Relaxed structures from a DFT study of interstitial H in a stack of orthorhombic Hf0.5Zr0.5O2 between W(001) electrodes with 6.0 more O per nm²

They can include metastable forms and reference structures, such as a clean host or a free molecule. Learned potentials proposed many of the starting structures, and made any amorphous part.

A periodic cell (HHf30O136W78Zr30), relaxed in r2SCAN:
275
Lattice="11.3919 0 0 0.3881 11.6729 0 0.3466 0.543 26.3883" pbc="T T T"
W 9.305 4.954 0.007
W 11.19 7.606 -0.001
W 4.04 8.813 0.011
W 8.512 9.467 0.033
W 9.944 0.415 0.134
W 2.988 1.522 0.11
W 0.459 3.217 0.077
W 2.272 5.907 0.083
W 6.762 6.878 0.068
W 6.299 9.144 1.542
W 7.745 0.086 1.588
W 0.752 0.951 1.586
W 5.206 1.996 1.576
W 9.584 2.704 1.603
W 2.647 3.75 1.59
W 7.061 4.585 1.552
W 11.428 5.42 1.612
W 4.486 6.469 1.606
W 8.931 7.22 1.58
W 1.904 8.221 1.554
W 10.706 9.882 1.572
W 3.764 10.982 1.598
W 9.958 0.522 3.212
W 3.006 1.483 3.205
W 7.407 2.341 3.183
W 0.414 3.218 3.208
W 4.853 4.166 3.163
W 9.239 5.006 3.177
W 2.26 5.953 3.183
W 6.696 6.846 3.153
W 11.087 7.714 3.177
W 4.117 8.674 3.152
W 8.527 9.522 3.168
W 1.538 10.438 3.174
W 5.958 11.362 3.166
W 4.473 6.398 4.644
W 0.795 1.005 4.727
W 5.221 1.906 4.74
W 9.605 2.782 4.742
W 2.635 3.699 4.677
W 7.041 4.574 4.706
W 11.438 5.48 4.722
W 8.88 7.28 4.693
W 1.908 8.194 4.668
W 6.319 9.09 4.679
W 10.732 9.989 4.702
W 3.768 10.895 4.681
W 7.766 0.099 4.76
W 9.939 0.619 6.338
W 3.041 1.415 6.339
W 4.832 4.159 6.308
W 9.217 5.021 6.292
W 2.25 5.946 6.285
W 6.644 6.816 6.258
W 11.074 7.743 6.277
W 4.097 8.629 6.293
W 8.578 9.553 6.312
W 1.595 10.434 6.292
W 5.963 11.268 6.32
W 7.391 2.334 6.356
W 0.435 3.283 6.36
W 4.43 6.419 7.64
W 2.666 3.703 7.677
W 3.772 10.795 7.745
W 0.758 0.979 7.801
W 8.746 7.218 7.803
W 1.739 8.056 7.79
W 6.392 9.06 7.778
W 10.807 10.101 7.761
W 5.374 1.849 7.918
W 9.673 2.948 7.948
W 7.107 4.629 7.89
W 11.304 5.721 7.935
W 8.141 11.52 8.121
O 6.169 0.712 9.309
O 8.377 3.855 9.349
O 9.86 6.38 9.288
O 11.811 11.428 9.342
O 8.859 1.031 9.549
O 1.685 1.765 9.497
O 2.757 4.244 9.511
O 4.223 6.69 9.544
O 7.758 7.821 9.522
O 10.587 9.066 9.454
O 5.501 9.254 9.515
O 6.324 5.208 9.747
O 3.358 10.629 9.687
O 1.77 8.198 9.801
O 4.878 2.837 9.857
O 10.659 2.985 9.862
O 0.626 5.55 9.919
O 8.23 10.477 9.97
Zr 3.68 8.507 10.44
Zr 8.119 5.889 10.46
Zr 10.172 10.819 10.534
Zr 1.069 3.66 10.592
Zr 4.433 4.868 10.583
Zr 11.326 7.415 10.551
Zr 2.116 11.851 10.75
Zr 8.904 2.47 10.919
Zr 7.019 9.155 10.951
Zr 5.253 1.294 11.071
O 7.095 1.89 11.869
O 8.248 4.334 11.938
O 9.79 6.49 11.879
O 3.678 6.681 11.903
O 10.616 9.044 11.925
O 6.228 11.126 11.899
O 0.608 11.191 11.936
O 1.246 1.932 12.015
O 2.878 4.117 11.968
O 5.179 8.778 11.961
O 3.422 0.518 12.063
O 7.295 7.266 12.111
O 2.784 9.648 12.197
O 9.247 0.372 12.257
O 5.594 5.038 12.407
O 1.075 7.372 12.432
O 0.467 4.655 12.47
O 10.056 2.725 12.626
O 8.157 9.704 12.621
O 4.88 2.474 12.748
Hf 2.141 5.773 13.138
Hf 5.363 6.983 13.145
Hf 4.561 10.412 13.14
Hf 9.969 4.727 13.206
Hf 9.167 8.037 13.2
Hf 0.934 9.346 13.151
Hf 7.844 11.687 13.203
Hf 11.087 1.091 13.274
Hf 2.909 2.424 13.267
Hf 6.629 3.506 13.258
O 7.268 1.737 14.428
O 3.668 6.546 14.447
O 5.176 8.739 14.415
O 0.677 11.035 14.446
O 6.063 11.246 14.418
O 1.212 1.869 14.53
O 2.767 4.058 14.524
O 8.159 4.252 14.479
O 9.683 6.382 14.464
O 10.588 8.862 14.468
O 3.391 10.495 14.842
O 6.111 6.115 14.912
O 7.904 8.115 14.923
O 1.648 8.451 14.928
O 9.955 1.126 15.012
O 3.65 1.431 14.979
O 10.588 3.823 15.043
O 1.02 5.811 14.963
O 8.524 10.834 14.989
O 5.549 3.51 15.085
Zr 5.549 1.455 15.726
Zr 3.51 8.436 15.731
Zr 6.836 9.671 15.705
Zr 8.888 2.695 15.753
Zr 1.062 3.803 15.812
Zr 4.393 5.024 15.786
Zr 7.967 6.115 15.754
Zr 11.351 7.327 15.763
Zr 10.407 10.773 15.78
Zr 2.38 11.991 15.801
O 7.359 1.932 17.005
O 8.249 4.444 17.029
O 9.785 6.621 17.017
O 3.783 6.797 17.041
O 5.317 8.954 16.988
O 10.714 9.104 17.018
O 0.817 11.306 17.004
O 6.205 11.442 16.982
O 1.366 2.129 17.086
O 2.892 4.301 17.106
O 2.867 9.505 17.429
O 3.154 0.402 17.545
O 4.917 2.429 17.525
O 10.068 2.742 17.526
O 0.441 4.816 17.544
O 5.6 5.084 17.517
O 7.342 7.123 17.512
O 1.136 7.397 17.513
O 8.036 9.735 17.463
O 9.802 11.78 17.546
Hf 7.891 11.745 18.244
Hf 11.142 1.182 18.299
Hf 3.042 2.428 18.348
Hf 6.643 3.496 18.264
Hf 9.93 4.756 18.289
Hf 5.462 7.073 18.314
Hf 9.062 8.165 18.276
Hf 0.998 9.425 18.259
Hf 4.616 10.485 18.27
Hf 2.154 5.835 18.368
O 7.27 1.743 19.544
O 5.154 8.738 19.54
O 10.589 8.908 19.538
O 0.707 11.073 19.512
O 6.129 11.218 19.521
O 1.252 1.866 19.645
O 8.164 4.228 19.562
O 9.656 6.418 19.564
O 3.69 6.515 19.625
O 2.71 4.04 19.682
O 9.982 1.185 20.023
O 5.468 3.508 19.973
O 10.637 3.819 20.005
O 6.127 6.138 20.047
O 7.908 8.178 20.016
O 1.669 8.455 19.958
O 3.432 10.484 20.006
O 8.557 10.81 19.986
O 3.726 1.436 20.052
O 0.998 5.83 20.1
Zr 5.614 1.448 20.798
Zr 8.931 2.716 20.837
Zr 11.324 7.396 20.82
Zr 10.408 10.818 20.767
Zr 4.437 4.964 20.918
Zr 7.967 6.163 20.867
Zr 3.486 8.476 20.864
Zr 6.884 9.713 20.867
Zr 2.441 12.008 20.852
Zr 1.021 3.793 20.987
O 0.845 11.261 22.035
O 8.281 4.489 22.14
O 9.834 6.671 22.149
O 5.33 9.007 22.106
O 10.704 9.199 22.111
O 6.256 11.495 22.092
O 7.438 1.978 22.185
O 3.784 6.834 22.236
O 1.433 2.106 22.298
O 2.927 4.321 22.333
O 5.007 2.601 22.411
O 10.321 2.917 22.418
O 1.238 7.608 22.441
O 5.759 5.173 22.5
O 2.879 9.576 22.546
O 8.156 9.849 22.531
O 9.84 11.989 22.472
O 0.495 5.013 22.632
O 7.39 7.296 22.57
O 3.659 12.125 22.574
Hf 11.116 1.182 23.229
Hf 2.148 6.057 23.347
Hf 0.966 9.581 23.313
Hf 3.262 2.384 23.387
Hf 6.687 3.547 23.384
Hf 9.955 4.833 23.367
Hf 5.544 7.112 23.374
Hf 9.147 8.239 23.441
Hf 4.65 10.499 23.411
Hf 7.936 11.8 23.401
O 9.359 6.383 24.642
O 4.971 8.667 24.602
O 10.849 8.779 24.612
O 6.29 11.034 24.584
O 0.945 11.317 24.576
O 5.189 3.793 24.738
O 8.3 3.895 24.7
O 3.617 5.906 24.823
O 4.165 1.306 24.927
O 7.001 1.669 24.854
O 10.249 1.811 24.875
O 9.128 11.046 24.868
O 2.076 2.95 25.009
O 6.309 6.248 25.046
O 1.403 7.157 25.016
O 11.024 4.524 25.091
O 7.973 8.624 25.084
O 3.283 10.395 25.053
W 5.2 4.825 26.313
H 4.395 7.455 26.322
W 6.25 12.039 26.281
W 7.763 2.888 26.369
W 1.882 10.967 26.384

A periodic cell (HHf30O136W78Zr30), relaxed in r2SCAN:
275
Lattice="11.3919 0 0 0.3881 11.6729 0 0.3466 0.543 26.3883" pbc="T T T"
W 11.175 7.597 0.002
W 4.083 8.76 0.037
W 8.52 9.487 0.033
W 9.961 0.448 0.138
W 3.002 1.522 0.109
W 0.499 3.2 0.085
W 2.307 5.949 0.077
W 6.71 6.935 0.07
W 7.746 0.103 1.586
W 0.756 0.959 1.587
W 5.205 2.008 1.573
W 9.583 2.725 1.594
W 2.651 3.769 1.587
W 7.055 4.597 1.578
W 11.456 5.447 1.626
W 4.477 6.5 1.581
W 8.925 7.255 1.598
W 1.91 8.234 1.55
W 6.304 9.168 1.55
W 10.711 9.901 1.57
W 3.763 10.979 1.587
W 9.959 0.535 3.212
W 3.003 1.492 3.204
W 7.408 2.358 3.179
W 0.419 3.232 3.207
W 4.852 4.184 3.162
W 9.248 5.025 3.163
W 2.269 5.971 3.186
W 6.696 6.862 3.152
W 11.094 7.733 3.177
W 4.12 8.687 3.166
W 8.53 9.538 3.171
W 1.543 10.446 3.177
W 5.957 11.378 3.169
W 4.476 6.413 4.643
W 0.795 1.018 4.726
W 5.22 1.922 4.737
W 9.605 2.797 4.736
W 2.635 3.712 4.675
W 7.042 4.588 4.708
W 11.436 5.493 4.723
W 8.879 7.292 4.697
W 1.906 8.208 4.671
W 6.321 9.103 4.684
W 10.734 10.003 4.702
W 3.767 10.911 4.682
W 7.766 0.112 4.761
W 9.938 0.634 6.338
W 3.04 1.428 6.339
W 4.831 4.172 6.306
W 9.221 5.032 6.285
W 2.254 5.959 6.286
W 6.647 6.827 6.259
W 11.075 7.756 6.277
W 4.097 8.641 6.299
W 8.579 9.565 6.312
W 1.595 10.447 6.296
W 5.963 11.283 6.322
W 7.39 2.348 6.354
W 0.44 3.295 6.356
W 4.432 6.433 7.642
W 2.667 3.717 7.671
W 3.776 10.809 7.747
W 0.752 0.989 7.804
W 8.746 7.229 7.806
W 1.738 8.065 7.793
W 6.399 9.074 7.781
W 10.807 10.111 7.762
W 5.375 1.86 7.917
W 9.679 2.962 7.948
W 7.111 4.638 7.888
W 11.3 5.729 7.933
W 8.138 11.527 8.123
O 6.17 0.718 9.308
O 8.384 3.865 9.348
O 9.858 6.384 9.288
O 11.807 11.433 9.342
O 1.683 1.763 9.502
O 2.757 4.242 9.511
O 4.224 6.69 9.547
O 7.764 7.826 9.527
O 10.588 9.07 9.451
O 5.502 9.254 9.517
O 8.854 1.033 9.552
O 6.325 5.21 9.746
O 3.36 10.632 9.686
O 1.77 8.201 9.804
O 4.881 2.84 9.857
O 10.66 2.984 9.861
O 0.624 5.55 9.916
O 8.228 10.48 9.974
Zr 3.681 8.508 10.441
Zr 8.119 5.891 10.462
Zr 10.169 10.821 10.535
Zr 1.069 3.66 10.592
Zr 4.433 4.867 10.581
Zr 11.326 7.415 10.55
Zr 2.114 11.85 10.752
Zr 8.902 2.473 10.917
Zr 7.019 9.156 10.953
Zr 5.252 1.294 11.07
O 7.094 1.89 11.869
O 8.246 4.335 11.938
O 9.79 6.489 11.878
O 3.676 6.682 11.904
O 10.613 9.043 11.924
O 6.226 11.127 11.899
O 0.605 11.189 11.937
O 1.244 1.93 12.017
O 2.878 4.115 11.967
O 5.178 8.779 11.963
O 3.421 0.517 12.064
O 7.294 7.265 12.111
O 2.782 9.649 12.196
O 9.245 0.369 12.261
O 5.592 5.036 12.406
O 1.074 7.37 12.432
O 0.466 4.653 12.468
O 10.053 2.723 12.625
O 8.154 9.702 12.624
O 4.879 2.472 12.749
Hf 2.139 5.771 13.137
Hf 5.361 6.981 13.145
Hf 4.559 10.411 13.141
Hf 9.968 4.724 13.205
Hf 9.165 8.035 13.2
Hf 0.932 9.344 13.15
Hf 7.843 11.685 13.204
Hf 11.084 1.089 13.274
Hf 2.908 2.421 13.267
Hf 6.627 3.505 13.258
O 7.267 1.735 14.428
O 3.666 6.543 14.447
O 5.174 8.736 14.417
O 0.676 11.032 14.447
O 6.061 11.244 14.419
O 1.21 1.867 14.53
O 2.766 4.055 14.523
O 8.157 4.249 14.477
O 9.681 6.38 14.461
O 10.585 8.86 14.467
O 3.39 10.491 14.844
O 6.107 6.11 14.911
O 7.902 8.111 14.923
O 1.646 8.447 14.928
O 9.954 1.121 15.014
O 3.647 1.427 14.981
O 10.585 3.819 15.043
O 1.018 5.806 14.961
O 8.52 10.831 14.992
O 5.548 3.505 15.087
Zr 5.547 1.449 15.727
Zr 3.507 8.431 15.731
Zr 6.832 9.666 15.705
Zr 8.883 2.689 15.751
Zr 1.06 3.796 15.81
Zr 4.39 5.019 15.785
Zr 7.965 6.109 15.752
Zr 11.347 7.322 15.76
Zr 10.404 10.767 15.779
Zr 2.376 11.987 15.8
O 7.355 1.924 17.005
O 8.244 4.437 17.026
O 9.781 6.615 17.009
O 3.78 6.791 17.04
O 5.314 8.946 16.991
O 10.71 9.098 17.017
O 0.814 11.298 17.004
O 6.201 11.435 16.983
O 1.363 2.122 17.086
O 2.889 4.292 17.105
O 2.864 9.496 17.431
O 3.149 0.393 17.547
O 4.913 2.419 17.527
O 10.063 2.731 17.524
O 0.438 4.807 17.541
O 5.594 5.076 17.519
O 7.338 7.114 17.511
O 1.131 7.389 17.511
O 8.03 9.727 17.463
O 9.798 11.769 17.548
Hf 7.887 11.735 18.246
Hf 11.136 1.172 18.299
Hf 3.039 2.418 18.349
Hf 6.637 3.488 18.263
Hf 9.925 4.747 18.284
Hf 5.458 7.066 18.313
Hf 9.058 8.157 18.272
Hf 0.994 9.417 18.257
Hf 4.613 10.477 18.272
Hf 2.149 5.826 18.363
O 7.266 1.733 19.544
O 9.65 6.411 19.549
O 5.153 8.729 19.547
O 10.584 8.901 19.536
O 0.705 11.063 19.512
O 6.125 11.208 19.524
O 1.247 1.856 19.644
O 8.159 4.219 19.557
O 3.683 6.507 19.624
O 2.708 4.03 19.681
O 9.978 1.171 20.024
O 5.465 3.498 19.976
O 10.631 3.809 20
O 6.118 6.128 20.045
O 7.903 8.17 20.013
O 1.665 8.445 19.956
O 3.429 10.472 20.008
O 8.55 10.8 19.991
O 3.72 1.426 20.057
O 0.991 5.818 20.09
Zr 5.61 1.434 20.799
Zr 8.923 2.703 20.832
Zr 11.318 7.383 20.811
Zr 10.403 10.803 20.768
Zr 2.434 11.994 20.848
Zr 4.429 4.955 20.914
Zr 7.962 6.155 20.857
Zr 3.482 8.464 20.863
Zr 6.876 9.701 20.875
Zr 1.015 3.782 20.979
O 0.843 11.238 22.034
O 8.274 4.477 22.128
O 9.823 6.652 22.12
O 5.322 8.994 22.126
O 10.697 9.181 22.115
O 6.247 11.482 22.094
O 7.433 1.963 22.187
O 3.772 6.82 22.237
O 1.43 2.091 22.294
O 2.924 4.309 22.337
O 5.001 2.584 22.415
O 10.317 2.898 22.407
O 1.225 7.587 22.437
O 5.752 5.163 22.497
O 2.871 9.553 22.545
O 8.151 9.838 22.535
O 9.834 11.976 22.475
O 0.491 5 22.618
O 7.384 7.284 22.565
O 3.648 12.102 22.581
Hf 11.117 1.166 23.22
Hf 9.946 4.821 23.344
Hf 2.139 6.048 23.348
Hf 0.965 9.56 23.319
Hf 3.257 2.37 23.381
Hf 6.678 3.542 23.382
Hf 5.535 7.098 23.373
Hf 9.144 8.214 23.437
Hf 4.627 10.48 23.429
Hf 7.927 11.782 23.395
O 9.393 6.372 24.592
O 4.979 8.622 24.645
O 10.84 8.775 24.621
O 6.275 11.015 24.594
O 0.948 11.301 24.575
O 5.191 3.793 24.748
O 8.295 3.857 24.677
O 3.628 5.918 24.834
O 4.157 1.29 24.924
O 6.988 1.647 24.862
O 10.334 1.852 24.883
O 9.132 11.069 24.873
O 2.09 2.961 25.008
O 6.295 6.249 25.042
O 1.437 7.196 25.008
O 11.089 4.591 25.083
O 7.974 8.626 25.082
O 3.264 10.326 25.055
W 5.179 4.868 26.307
H 7.955 5.626 26.33
W 6.249 12.038 26.282
W 7.735 2.85 26.369
W 9.801 5.496 26.362
W 1.903 10.959 26.381

A periodic cell (HHf30O136W78Zr30), relaxed in r2SCAN:
275
Lattice="11.3919 0 0 0.3881 11.6729 0 0.3466 0.543 26.3883" pbc="T T T"
W 9.316 4.966 0.007
W 6.746 6.911 0.038
W 11.218 7.652 -0.002
W 4.099 8.751 0.037
W 8.517 9.485 0.033
W 9.947 0.437 0.124
W 2.978 1.483 0.11
W 0.429 3.169 0.064
W 2.36 6.018 0.054
W 7.071 4.605 1.543
W 7.749 0.108 1.591
W 0.74 0.942 1.586
W 5.206 2.013 1.57
W 9.579 2.719 1.607
W 2.651 3.771 1.558
W 11.439 5.451 1.594
W 4.502 6.506 1.57
W 8.93 7.237 1.576
W 1.927 8.241 1.566
W 6.314 9.171 1.552
W 10.712 9.895 1.57
W 3.769 10.977 1.592
W 4.856 4.191 3.14
W 6.705 6.866 3.146
W 9.958 0.534 3.212
W 3.007 1.495 3.189
W 7.407 2.36 3.179
W 0.423 3.233 3.191
W 9.246 5.025 3.166
W 2.27 5.969 3.167
W 11.096 7.732 3.168
W 4.13 8.688 3.166
W 8.535 9.538 3.166
W 1.545 10.447 3.179
W 5.962 11.377 3.164
W 4.481 6.413 4.633
W 0.799 1.022 4.722
W 5.221 1.926 4.732
W 9.612 2.799 4.735
W 2.638 3.716 4.657
W 7.047 4.591 4.699
W 11.444 5.494 4.709
W 8.883 7.297 4.69
W 1.913 8.205 4.669
W 6.328 9.109 4.684
W 10.737 10 4.703
W 3.773 10.916 4.681
W 7.769 0.116 4.762
W 9.939 0.635 6.338
W 3.042 1.433 6.33
W 0.445 3.298 6.349
W 4.835 4.176 6.295
W 9.224 5.034 6.282
W 2.259 5.959 6.275
W 6.649 6.828 6.254
W 11.079 7.755 6.271
W 4.101 8.645 6.296
W 8.584 9.564 6.31
W 1.598 10.448 6.293
W 5.966 11.284 6.318
W 7.391 2.351 6.351
W 4.433 6.434 7.636
W 2.677 3.721 7.664
W 3.773 10.812 7.744
W 0.757 0.991 7.804
W 8.749 7.228 7.802
W 1.738 8.058 7.791
W 6.402 9.075 7.781
W 10.814 10.113 7.762
W 5.372 1.862 7.913
W 9.685 2.963 7.941
W 7.112 4.636 7.882
W 11.305 5.73 7.926
W 8.138 11.524 8.121
O 6.17 0.717 9.303
O 8.388 3.863 9.342
O 9.861 6.383 9.283
O 11.806 11.43 9.34
O 10.594 9.068 9.449
O 1.685 1.757 9.5
O 2.756 4.24 9.505
O 4.229 6.689 9.542
O 7.763 7.821 9.525
O 5.505 9.255 9.514
O 8.854 1.024 9.557
O 6.326 5.205 9.741
O 3.358 10.624 9.683
O 1.772 8.194 9.801
O 4.88 2.836 9.852
O 10.662 2.979 9.854
O 0.625 5.547 9.912
O 8.229 10.473 9.969
Zr 3.682 8.506 10.438
Zr 8.12 5.888 10.457
Zr 10.168 10.818 10.535
Zr 1.069 3.657 10.589
Zr 4.435 4.865 10.579
Zr 11.326 7.412 10.55
Zr 2.115 11.844 10.752
Zr 8.902 2.471 10.911
Zr 7.02 9.152 10.954
Zr 5.254 1.29 11.069
O 7.095 1.887 11.869
O 8.244 4.332 11.936
O 9.789 6.485 11.877
O 3.676 6.676 11.9
O 10.612 9.039 11.924
O 6.228 11.124 11.899
O 0.605 11.185 11.935
O 1.244 1.926 12.015
O 2.877 4.111 11.964
O 5.177 8.775 11.96
O 3.422 0.513 12.06
O 7.293 7.261 12.109
O 2.782 9.644 12.194
O 9.245 0.361 12.264
O 5.592 5.032 12.402
O 1.073 7.367 12.43
O 0.464 4.649 12.464
O 10.053 2.719 12.617
O 8.153 9.697 12.624
O 4.877 2.471 12.743
Hf 2.138 5.767 13.135
Hf 5.359 6.977 13.143
Hf 4.559 10.407 13.141
Hf 9.966 4.719 13.204
Hf 9.164 8.03 13.201
Hf 0.931 9.34 13.15
Hf 7.843 11.681 13.207
Hf 11.083 1.085 13.274
Hf 2.907 2.417 13.266
Hf 6.626 3.501 13.258
O 7.263 1.73 14.429
O 3.665 6.538 14.443
O 5.171 8.732 14.416
O 0.673 11.028 14.446
O 6.06 11.238 14.421
O 1.209 1.862 14.53
O 2.762 4.051 14.524
O 8.156 4.243 14.478
O 9.678 6.375 14.463
O 10.584 8.855 14.467
O 3.386 10.488 14.841
O 6.107 6.105 14.908
O 7.9 8.107 14.924
O 1.644 8.443 14.927
O 9.951 1.119 15.012
O 3.648 1.422 14.977
O 10.585 3.813 15.038
O 1.015 5.803 14.959
O 8.52 10.826 14.994
O 5.544 3.502 15.084
Zr 5.545 1.447 15.731
Zr 3.505 8.429 15.731
Zr 6.832 9.662 15.709
Zr 8.883 2.686 15.755
Zr 1.057 3.794 15.812
Zr 4.388 5.016 15.786
Zr 7.961 6.107 15.755
Zr 11.344 7.318 15.762
Zr 10.403 10.764 15.781
Zr 2.376 11.985 15.802
O 7.354 1.924 17.008
O 8.244 4.436 17.029
O 9.779 6.613 17.017
O 3.779 6.788 17.035
O 5.311 8.946 16.992
O 10.708 9.095 17.018
O 0.813 11.298 17.006
O 6.201 11.433 16.988
O 1.364 2.12 17.086
O 2.886 4.292 17.112
O 2.862 9.497 17.43
O 3.151 0.392 17.547
O 4.91 2.419 17.527
O 10.064 2.731 17.525
O 0.432 4.807 17.54
O 5.596 5.074 17.514
O 7.335 7.115 17.511
O 1.13 7.387 17.51
O 8.029 9.724 17.467
O 9.797 11.769 17.547
Hf 11.136 1.172 18.301
Hf 6.637 3.486 18.267
Hf 9.921 4.747 18.292
Hf 5.453 7.063 18.313
Hf 9.052 8.153 18.281
Hf 0.992 9.415 18.257
Hf 4.612 10.476 18.275
Hf 7.889 11.731 18.251
Hf 3.035 2.419 18.356
Hf 2.142 5.824 18.369
O 7.265 1.728 19.547
O 5.15 8.725 19.549
O 10.582 8.898 19.538
O 0.703 11.06 19.516
O 6.126 11.201 19.53
O 1.249 1.849 19.641
O 8.16 4.209 19.563
O 9.639 6.407 19.566
O 3.684 6.5 19.614
O 2.701 4.026 19.697
O 1.664 8.44 19.95
O 9.979 1.169 20.026
O 5.459 3.492 19.974
O 10.635 3.806 20.001
O 6.119 6.12 20.037
O 7.899 8.167 20.024
O 3.427 10.471 20.011
O 8.554 10.797 19.995
O 3.722 1.42 20.058
O 0.984 5.816 20.097
Zr 5.612 1.43 20.8
Zr 8.931 2.702 20.84
Zr 11.31 7.383 20.813
Zr 10.407 10.803 20.779
Zr 2.43 11.995 20.848
Zr 4.423 4.951 20.914
Zr 7.945 6.152 20.882
Zr 3.477 8.467 20.861
Zr 6.877 9.699 20.884
Zr 1.003 3.79 21.007
O 0.854 11.229 22.043
O 8.28 4.469 22.139
O 9.828 6.652 22.147
O 5.325 8.988 22.134
O 10.705 9.177 22.12
O 6.253 11.482 22.102
O 7.441 1.962 22.19
O 3.775 6.815 22.205
O 1.443 2.084 22.283
O 5.01 2.581 22.415
O 10.345 2.91 22.404
O 2.932 4.311 22.362
O 1.237 7.586 22.417
O 5.761 5.162 22.486
O 8.162 9.848 22.54
O 9.847 11.985 22.478
O 7.375 7.284 22.579
O 2.885 9.543 22.56
O 3.658 12.097 22.586
O 0.503 5.01 22.652
Hf 11.135 1.163 23.226
Hf 0.975 9.538 23.335
Hf 3.264 2.358 23.384
Hf 6.677 3.538 23.384
Hf 9.949 4.822 23.366
Hf 2.165 6.076 23.355
Hf 5.505 7.082 23.395
Hf 9.138 8.224 23.434
Hf 4.645 10.484 23.429
Hf 7.938 11.797 23.407
O 9.349 6.381 24.642
O 10.818 8.783 24.624
O 6.288 11.028 24.605
O 0.958 11.296 24.579
O 5.181 3.809 24.738
O 8.297 3.88 24.689
O 5.039 8.632 24.668
O 3.734 6.052 24.763
O 4.192 1.294 24.934
O 6.995 1.673 24.858
O 10.303 1.838 24.869
O 9.148 11.099 24.889
O 2.051 2.837 25.001
O 6.381 6.222 25.027
O 1.503 7.336 24.977
O 10.999 4.525 25.091
O 7.986 8.655 25.079
O 3.29 10.323 25.064
H 2.339 4.733 26.201
W 5.247 4.89 26.294
W 6.262 12.065 26.288
W 7.758 2.904 26.368
W 1.904 10.945 26.38
